Relaxed point defects in Ba5KB3O9Po (I4/mcm)

Each is one defect in a periodic cell, named by the atoms that it adds and removes. Nearby atoms may have rearranged, and its site needn't be the most stable one. Unless it was free, the lattice is the bulk crystal's, which may come from another functional.

One interstitial H atom (B12Ba20HK4O36Po4, charge +1), loosely relaxed in r2SCAN:
77
Lattice="6.7746 6.7746 -7.79 6.7746 6.7746 7.79 6.7746 -6.7746 -7.79" pbc="T T T"
Po 13.505 0.029 -11.671
O 11.869 3.426 -10.32
O 10.108 -1.544 -10.201
Ba 14.552 2.891 -9.933
Ba 10.808 1.008 -9.73
B 8.473 1.708 -7.773
O 7.156 2.104 -7.8
O 9.464 2.695 -7.823
Ba 11.295 4.582 -7.764
O 13.926 4.704 -7.764
B 15.243 5.103 -7.787
O 15.651 6.416 -7.838
Po 6.844 6.731 -7.799
Ba 8.979 -2.217 -7.742
O 8.883 0.394 -7.725
O 16.234 4.117 -7.743
Ba 17.522 5.767 -5.742
K 13.397 6.764 -5.7
Ba 5.766 -3.877 -5.623
K 6.776 0.012 -5.591
Ba 10.69 1.032 -5.585
Ba 7.778 3.916 -5.604
Ba 9.63 7.803 -5.607
Ba 14.598 3.014 -5.514
O 16.868 8.387 -5.389
O 8.385 -3.306 -5.2
O 10.117 -1.62 -5.194
O 5.124 3.365 -5.217
O 11.942 3.481 -5.204
O 10.217 5.175 -5.196
B 15.81 8.88 -4.702
B 9.009 -2.218 -4.591
B 4.543 2.259 -4.597
B 11.308 4.559 -4.585
O 8.527 1.749 -4.383
O 11.797 8.537 -4.37
O 5.049 -1.752 -4.338
O 15.335 5.427 -4.237
Po 13.566 0.029 -3.88
H 15.421 7.048 -3.845
O 15.278 8.039 -3.632
O 8.529 -1.727 -3.391
O 5.049 1.782 -3.402
O 11.776 5.023 -3.368
B 8.999 2.247 -3.184
B 11.325 9.02 -3.162
B 4.532 -2.229 -3.147
B 15.8 4.727 -3.113
O 15.166 3.56 -2.709
O 3.445 -1.59 -2.552
O 10.1 1.649 -2.565
O 8.376 3.342 -2.586
O 11.961 10.104 -2.554
O 10.224 8.423 -2.549
Ba 10.681 -1.002 -2.165
K 6.758 0.002 -2.187
Ba 2.898 1.05 -2.156
Ba 14.59 10.641 -2.166
Ba 12.531 2.884 -2.137
Ba 5.749 3.928 -2.136
Ba 9.622 5.791 -2.148
K 13.382 6.744 -2.038
Ba 8.99 2.246 -0.075
O 4.668 0.421 0.015
B 5.06 1.74 0.025
O 4.073 2.724 0
O 10.826 4.089 0.047
O 13.132 4.666 -0.001
B 11.813 5.072 0.026
O 11.426 6.393 0.03
Ba 11.303 9.005 0.021
O 6.377 2.15 0.062
Po 6.841 6.829 0.064
Ba 5.751 3.933 2.195
Ba 9.676 5.795 2.213
O 10.218 8.412 2.601
O 8.413 3.291 2.875

One interstitial H atom (B12Ba20HK4O36Po4, atomic moments summing to 0.3 μB), loosely relaxed in r2SCAN:
77
Lattice="6.7746 6.7746 -7.79 6.7746 6.7746 7.79 6.7746 -6.7746 -7.79" pbc="T T T"
Po 13.491 0.02 -11.663
O 10.104 -1.57 -10.298
O 11.845 3.399 -10.309
Ba 14.533 2.898 -9.938
Ba 10.839 0.915 -9.597
B 8.398 1.718 -7.771
O 7.1 2.17 -7.801
O 9.432 2.664 -7.801
Ba 11.289 4.555 -7.771
O 13.919 4.703 -7.763
B 15.23 5.119 -7.787
O 15.62 6.438 -7.832
Po 6.862 6.728 -7.789
Ba 9.045 -2.228 -7.743
O 8.741 0.39 -7.739
O 16.236 4.15 -7.745
Ba 10.717 0.966 -5.685
Ba 17.512 5.75 -5.725
K 13.404 6.788 -5.714
Ba 5.778 -3.896 -5.632
K 6.785 -0.005 -5.599
Ba 7.76 3.893 -5.574
Ba 9.646 7.823 -5.588
Ba 14.578 2.99 -5.534
O 16.862 8.374 -5.426
O 5.119 3.353 -5.258
O 8.362 -3.3 -5.165
O 11.919 3.461 -5.212
O 10.226 5.185 -5.192
O 10.11 -1.64 -5.121
B 15.837 8.889 -4.707
B 8.979 -2.213 -4.55
B 4.555 2.284 -4.566
B 11.314 4.553 -4.592
O 8.58 1.726 -4.399
O 11.842 8.62 -4.416
O 5.073 -1.764 -4.312
O 15.278 5.419 -4.266
Po 13.545 0.013 -3.876
H 15.444 7.08 -3.828
O 15.327 8.064 -3.609
O 8.476 -1.7 -3.369
O 5.081 1.867 -3.357
O 11.806 5.022 -3.385
B 9.019 2.236 -3.192
B 15.764 4.714 -3.157
B 11.341 9.046 -3.197
B 4.532 -2.246 -3.131
O 15.132 3.554 -2.73
O 3.444 -1.589 -2.551
O 8.381 3.339 -2.619
O 10.227 8.411 -2.647
O 10.096 1.645 -2.529
O 11.947 10.098 -2.513
Ba 10.671 -1.011 -2.169
K 6.748 0.026 -2.169
Ba 2.897 1.057 -2.171
Ba 9.62 5.794 -2.154
Ba 14.569 10.624 -2.194
Ba 12.546 2.863 -2.131
Ba 5.753 4.003 -2.015
K 13.413 6.735 -2.016
Ba 8.96 2.259 -0.081
O 4.708 0.372 0.004
B 5.051 1.701 0.017
O 6.355 2.158 0.048
O 4.022 2.638 0.003
O 10.843 4.08 0.045
O 13.152 4.645 0.004
B 11.838 5.057 0.028
O 11.46 6.379 0.031
Ba 11.222 8.993 0.016
Po 7.128 6.985 0.062
Ba 5.735 4.015 2.075
Ba 9.677 5.8 2.22
O 10.222 8.402 2.689
O 8.435 3.296 2.87
